Relaxed structures from a DFT study of interstitial He at the coherent twin boundary on (111) in C (Fd-3m)

They can include metastable forms and reference structures, such as a clean host or a free molecule. Learned potentials proposed many of the starting structures, and made any amorphous part.

A guest at one site (C432He), relaxed in r2SCAN:
433
Lattice="7.5515 -4.3599 0 0 8.7197 0 0 0 37.0507" pbc="T T T"
C 3.776 -2.18 1.513
C 6.293 -2.18 1.513
C 0 0 1.513
C 2.517 0 1.513
C 5.034 0 1.513
C 1.259 2.18 1.513
C 3.776 2.18 1.513
C 6.293 2.18 1.513
C 0 4.36 1.513
C 2.517 4.36 1.513
C 5.034 4.36 1.513
C 1.259 6.54 1.513
C 5.034 -2.906 2.026
C 1.259 -0.726 2.026
C 3.776 -0.726 2.026
C 6.293 -0.726 2.026
C 0 1.454 2.026
C 2.517 1.454 2.026
C 5.034 1.454 2.026
C 1.259 3.633 2.026
C 3.776 3.633 2.026
C 6.293 3.633 2.026
C 0 5.813 2.026
C 2.517 5.813 2.026
C 5.034 -2.906 3.567
C 1.259 -0.726 3.567
C 3.776 -0.726 3.567
C 6.293 -0.726 3.567
C 0 1.454 3.567
C 2.517 1.454 3.567
C 5.034 1.454 3.567
C 1.259 3.633 3.567
C 3.776 3.633 3.567
C 6.293 3.633 3.567
C 0 5.813 3.567
C 2.517 5.813 3.567
C 6.293 -3.633 4.08
C 2.517 -1.453 4.08
C 5.034 -1.453 4.08
C 1.259 0.727 4.08
C 3.776 0.727 4.08
C 6.293 0.727 4.08
C 0 2.907 4.08
C 2.517 2.907 4.08
C 5.034 2.907 4.08
C 1.259 5.087 4.08
C 3.776 5.087 4.08
C 0 7.267 4.08
C 6.293 -3.633 5.62
C 2.517 -1.453 5.62
C 5.034 -1.453 5.62
C 1.259 0.727 5.62
C 3.776 0.727 5.62
C 6.293 0.727 5.62
C 0 2.907 5.62
C 2.517 2.907 5.62
C 5.034 2.907 5.62
C 1.259 5.087 5.62
C 3.776 5.087 5.62
C 0 7.267 5.62
C 3.776 -2.18 6.134
C 6.293 -2.18 6.134
C 0 0 6.134
C 2.517 0 6.134
C 5.034 0 6.134
C 1.259 2.18 6.134
C 3.776 2.18 6.134
C 6.293 2.18 6.134
C 0 4.36 6.134
C 2.517 4.36 6.134
C 5.034 4.36 6.134
C 1.259 6.54 6.134
C 3.776 -2.18 7.673
C 6.293 -2.18 7.673
C 0 0 7.673
C 2.517 0 7.673
C 5.034 0 7.673
C 1.259 2.18 7.673
C 3.776 2.18 7.673
C 6.293 2.18 7.673
C 0 4.36 7.673
C 2.517 4.36 7.673
C 5.034 4.36 7.673
C 1.259 6.54 7.673
C 5.034 -2.906 8.19
C 1.259 -0.726 8.19
C 3.776 -0.726 8.19
C 6.293 -0.726 8.19
C 0 1.454 8.19
C 2.517 1.454 8.19
C 5.034 1.454 8.19
C 1.259 3.634 8.19
C 3.776 3.633 8.19
C 6.293 3.633 8.19
C 0 5.813 8.19
C 2.517 5.813 8.19
C 5.034 -2.906 9.754
C 1.259 -0.726 9.755
C 3.776 -0.726 9.754
C 6.293 -0.726 9.754
C 0 1.454 9.755
C 2.517 1.454 9.754
C 5.034 1.454 9.754
C 1.259 3.634 9.754
C 3.776 3.633 9.754
C 6.293 3.633 9.755
C 0 5.813 9.754
C 2.517 5.813 9.754
C 3.776 -2.18 10.271
C 6.293 -2.18 10.271
C 0 0 10.272
C 2.517 0 10.271
C 5.034 0 10.271
C 1.259 2.18 10.271
C 3.776 2.18 10.271
C 6.293 2.18 10.271
C 0 4.36 10.271
C 2.517 4.36 10.271
C 5.034 4.36 10.271
C 1.259 6.54 10.271
C 3.776 -2.18 11.81
C 6.293 -2.179 11.811
C 0 0 11.811
C 2.517 0 11.811
C 5.034 0 11.811
C 1.259 2.18 11.811
C 3.775 2.18 11.81
C 6.293 2.18 11.811
C 0 4.361 11.81
C 2.517 4.36 11.811
C 5.034 4.36 11.811
C 1.259 6.54 11.811
C 6.293 -3.633 12.324
C 2.518 -1.453 12.324
C 5.034 -1.453 12.324
C 1.259 0.727 12.324
C 3.776 0.727 12.324
C 6.293 0.727 12.324
C 0 2.908 12.324
C 2.517 2.907 12.324
C 5.034 2.906 12.324
C 1.259 5.087 12.324
C 3.776 5.087 12.324
C 0 7.266 12.324
C 6.292 -3.633 13.865
C 2.518 -1.454 13.864
C 5.035 -1.453 13.865
C 1.259 0.727 13.865
C 3.776 0.727 13.865
C 6.293 0.727 13.865
C 0 2.908 13.864
C 2.517 2.907 13.865
C 5.033 2.906 13.864
C 1.259 5.087 13.865
C 3.776 5.086 13.865
C 0 7.266 13.865
C 5.034 -2.906 14.379
C 1.261 -0.728 14.376
C 3.777 -0.727 14.378
C 6.293 -0.725 14.378
C 0 1.456 14.376
C 2.518 1.454 14.379
C 5.033 1.453 14.378
C 1.259 3.634 14.378
C 3.775 3.633 14.378
C 6.291 3.632 14.376
C 0 5.813 14.379
C 2.518 5.813 14.378
C 5.033 -2.906 15.92
C 1.262 -0.728 15.914
C 3.777 -0.727 15.92
C 6.293 -0.725 15.92
C 0 1.457 15.914
C 2.518 1.454 15.92
C 5.033 1.453 15.92
C 1.259 3.635 15.92
C 3.775 3.633 15.92
C 6.289 3.632 15.914
C 0 5.812 15.92
C 2.518 5.813 15.92
C 3.775 -2.179 16.436
C 6.291 -2.176 16.432
C 0 0 16.412
C 2.521 0 16.432
C 5.034 0 16.435
C 1.26 2.184 16.432
C 3.776 2.181 16.436
C 6.291 2.177 16.432
C 0 4.359 16.436
C 2.517 4.36 16.435
C 5.031 4.36 16.432
C 1.261 6.537 16.432
C 0 0 17.923
C 3.773 -2.178 17.98
C 6.286 -2.173 17.974
C 2.526 0.003 17.974
C 5.034 0 17.98
C 1.266 2.187 17.974
C 3.779 2.182 17.98
C 6.291 2.171 17.974
C 0 4.357 17.98
C 2.517 4.36 17.98
C 5.025 4.363 17.974
C 1.26 6.531 17.974
C 6.264 -3.616 18.471
C 2.515 -1.452 18.496
C 5.03 -1.449 18.495
C 1.287 0.744 18.471
C 3.781 0.729 18.495
C 6.292 0.721 18.495
C 0 2.905 18.496
C 2.521 2.911 18.495
C 5.036 2.908 18.496
C 1.26 5.081 18.495
C 3.77 5.088 18.495
C 0 7.233 18.471
He 0 0 19.523
C 2.525 -1.458 20.045
C 5.03 -1.448 20.042
C 3.782 0.728 20.042
C 6.29 0.721 20.042
C 0 2.916 20.045
C 2.521 2.912 20.042
C 5.026 2.902 20.045
C 1.261 5.081 20.042
C 3.769 5.088 20.042
C 6.246 -3.606 20.059
C 1.305 0.754 20.059
C 0 7.213 20.059
C 5.015 -2.895 20.564
C 1.287 -0.743 20.578
C 3.779 -0.724 20.556
C 6.29 -0.725 20.556
C 0 1.486 20.578
C 2.537 1.465 20.564
C 5.035 1.45 20.556
C 1.262 3.635 20.556
C 3.773 3.636 20.556
C 6.265 3.617 20.578
C 0 5.791 20.564
C 2.517 5.81 20.556
C 5.029 -2.903 22.105
C 1.265 -0.73 22.107
C 3.777 -0.726 22.101
C 6.292 -0.726 22.101
C 0 1.461 22.107
C 2.523 1.457 22.105
C 5.034 1.452 22.101
C 1.26 3.634 22.101
C 3.775 3.634 22.101
C 6.286 3.63 22.107
C 0 5.807 22.105
C 2.517 5.812 22.101
C 3.774 -2.178 22.618
C 6.29 -2.177 22.619
C 0 0 22.612
C 2.521 0.001 22.619
C 5.034 0 22.615
C 1.261 2.183 22.619
C 3.778 2.181 22.618
C 6.292 2.177 22.619
C 0 4.358 22.618
C 2.517 4.36 22.615
C 5.031 4.361 22.619
C 1.259 6.536 22.619
C 3.774 -2.179 24.158
C 6.291 -2.179 24.158
C 0 0 24.155
C 2.519 0.001 24.158
C 5.034 0 24.157
C 1.26 2.181 24.158
C 3.777 2.181 24.158
C 6.293 2.178 24.158
C 0 4.358 24.158
C 2.517 4.36 24.157
C 5.033 4.361 24.158
C 1.259 6.538 24.158
C 6.292 -3.633 24.67
C 2.517 -1.453 24.672
C 5.033 -1.453 24.672
C 1.259 0.727 24.67
C 3.777 0.727 24.672
C 6.293 0.726 24.672
C 0 2.907 24.672
C 2.518 2.907 24.672
C 5.035 2.907 24.672
C 1.258 5.086 24.672
C 3.775 5.087 24.672
C 0 7.266 24.67
C 6.293 -3.633 26.21
C 2.517 -1.453 26.211
C 5.034 -1.453 26.211
C 1.258 0.727 26.21
C 3.776 0.727 26.211
C 6.293 0.726 26.211
C 0 2.907 26.211
C 2.518 2.907 26.211
C 5.035 2.907 26.211
C 1.259 5.086 26.211
C 3.775 5.087 26.211
C 0 7.267 26.21
C 5.034 -2.906 26.727
C 1.258 -0.726 26.727
C 3.776 -0.726 26.728
C 6.293 -0.727 26.728
C 0 1.453 26.727
C 2.517 1.454 26.727
C 5.034 1.454 26.728
C 1.259 3.633 26.728
C 3.776 3.634 26.728
C 6.293 3.634 26.727
C 0 5.813 26.727
C 2.517 5.813 26.728
C 5.034 -2.906 28.292
C 1.258 -0.726 28.292
C 3.776 -0.726 28.292
C 6.293 -0.726 28.292
C 0 1.453 28.292
C 2.517 1.454 28.292
C 5.034 1.454 28.292
C 1.259 3.633 28.292
C 3.776 3.634 28.292
C 6.293 3.634 28.292
C 0 5.813 28.292
C 2.517 5.813 28.292
C 6.293 -3.633 28.809
C 2.517 -1.453 28.809
C 5.034 -1.453 28.809
C 1.259 0.727 28.809
C 3.776 0.727 28.809
C 6.293 0.727 28.809
C 0 2.907 28.809
C 2.517 2.907 28.809
C 5.034 2.907 28.809
C 1.258 5.087 28.809
C 3.776 5.087 28.809
C 0 7.267 28.809
C 6.293 -3.633 30.348
C 2.517 -1.453 30.348
C 5.034 -1.453 30.348
C 1.259 0.727 30.348
C 3.776 0.727 30.348
C 6.293 0.727 30.348
C 0 2.907 30.348
C 2.517 2.907 30.348
C 5.034 2.907 30.348
C 1.259 5.087 30.348
C 3.776 5.087 30.348
C 0 7.267 30.348
C 3.776 -2.18 30.862
C 6.293 -2.18 30.862
C 0 0 30.862
C 2.517 0 30.862
C 5.034 0 30.862
C 1.259 2.18 30.862
C 3.776 2.18 30.862
C 6.293 2.18 30.862
C 0 4.36 30.862
C 2.517 4.36 30.862
C 5.034 4.36 30.862
C 1.259 6.54 30.862
C 3.776 -2.18 32.402
C 6.293 -2.18 32.402
C 0 0 32.402
C 2.517 0 32.402
C 5.034 0 32.402
C 1.259 2.18 32.402
C 3.776 2.18 32.402
C 6.293 2.18 32.402
C 0 4.36 32.402
C 2.517 4.36 32.402
C 5.034 4.36 32.402
C 1.259 6.54 32.402
C 5.034 -2.906 32.915
C 1.259 -0.726 32.915
C 3.776 -0.726 32.915
C 6.293 -0.726 32.915
C 0 1.454 32.915
C 2.517 1.454 32.915
C 5.034 1.454 32.915
C 1.259 3.633 32.915
C 3.776 3.633 32.915
C 6.293 3.633 32.915
C 0 5.813 32.915
C 2.517 5.813 32.915
C 5.034 -2.906 34.456
C 1.259 -0.726 34.456
C 3.776 -0.726 34.456
C 6.293 -0.726 34.456
C 0 1.454 34.456
C 2.517 1.454 34.456
C 5.034 1.454 34.456
C 1.259 3.633 34.456
C 3.776 3.633 34.456
C 6.293 3.633 34.456
C 0 5.813 34.456
C 2.517 5.813 34.456
C 6.293 -3.633 34.969
C 2.517 -1.453 34.969
C 5.034 -1.453 34.969
C 1.259 0.727 34.969
C 3.776 0.727 34.969
C 6.293 0.727 34.969
C 0 2.907 34.969
C 2.517 2.907 34.969
C 5.034 2.907 34.969
C 1.259 5.087 34.969
C 3.776 5.087 34.969
C 0 7.267 34.969
C 6.293 -3.633 36.51
C 2.517 -1.453 36.51
C 5.034 -1.453 36.51
C 1.259 0.727 36.51
C 3.776 0.727 36.51
C 6.293 0.727 36.51
C 0 2.907 36.51
C 2.517 2.907 36.51
C 5.034 2.907 36.51
C 1.259 5.087 36.51
C 3.776 5.087 36.51
C 0 7.267 36.51
C 3.776 -2.18 37.023
C 6.293 -2.18 37.023
C 0 0 37.023
C 2.517 0 37.023
C 5.034 0 37.023
C 1.259 2.18 37.023
C 3.776 2.18 37.023
C 6.293 2.18 37.023
C 0 4.36 37.023
C 2.517 4.36 37.023
C 5.034 4.36 37.023
C 1.259 6.54 37.023
